Tetragonal FrCdI2Cl from first principles

This crystal was derived from FrCdCl3 (Pm-3m; itself a constructed crystal) by replacing 66.7% of the Cl by I in an ordered pattern.

Method
Our DFT code relaxed the cell in HSE06, with our DFT code's soft PAW datasets, plane waves to 480 eV, Gaussian smearing of 0.1 eV. A copy was also relaxed with r2SCAN (our DFT code) and LDA+SOC (our DFT code).

Computing times, on virtual CPUs of a shared AMD EPYC server
Method | k-points | One run
HSE06 (our DFT code) | 7×7×7 | 39 s on 8 CPUs
HSE06 (VASP) | 3×3×3 | not given
r2SCAN (our DFT code) | 7×7×7 | 52 s on 1 CPU
LDA+SOC (our DFT code) | 7×7×7 | 63 s on 1 CPU
One run is the wall time to compute the 5-atom cell from scratch, at fixed geometry with those k-points, plus any analysis of its bands, orbitals and charges, which differs between methods. Semilocal runs correct the energies, forces and stresses of HSE06 (VASP) for a coarse k-mesh, and a single run's time leaves them out.

The formation energy's elemental references include the I2 molecule. The density of states is a broadened average over interpolated bands, and can be 20% or more from the value at the Fermi level itself.

Structure
data_FrCdI2Cl
_symmetry_space_group_name_H-M 'P4/mmm'
_symmetry_Int_Tables_number 123
_cell_length_a 6.045
_cell_length_b 6.045
_cell_length_c 5.303
_cell_angle_alpha 90
_cell_angle_beta 90
_cell_angle_gamma 90
loop_
_atom_site_label
_atom_site_fract_x
_atom_site_fract_y
_atom_site_fract_z
I1 0 0.5 0.5
Cl1 0.5 0.5 0
Cd1 0.5 0.5 0.5
Fr1 0 0 0

Properties
Property | Method and value
Band gap (eV) | HSE06 gives 1.12, r2SCAN gives 0.70, LDA+SOC gives 0.00
Formation energy (eV/atom) | HSE06 gives −1.267, r2SCAN gives −1.405, LDA+SOC gives −1.335
Volume per atom (Å³) | HSE06 gives 38.75, r2SCAN gives 38.45, LDA+SOC gives 35.05
Bulk modulus (GPa) | LDA+SOC gives 31
Density of states within 0.4 eV of E_F (states/eV per atom) | LDA+SOC gives 0.26

In HSE06 the gap is indirect; the conduction edge is mainly Cd s. All-electron LDA in the program Elk disagrees on the density of states within 0.4 eV of E_F, giving 0.42 states/eV per atom.

Stability
At 0 K, PBEsol in the program VASP finds no imaginary vibration at the zone centre, though LDA+SOC finds a vibration that is very soft or unstable.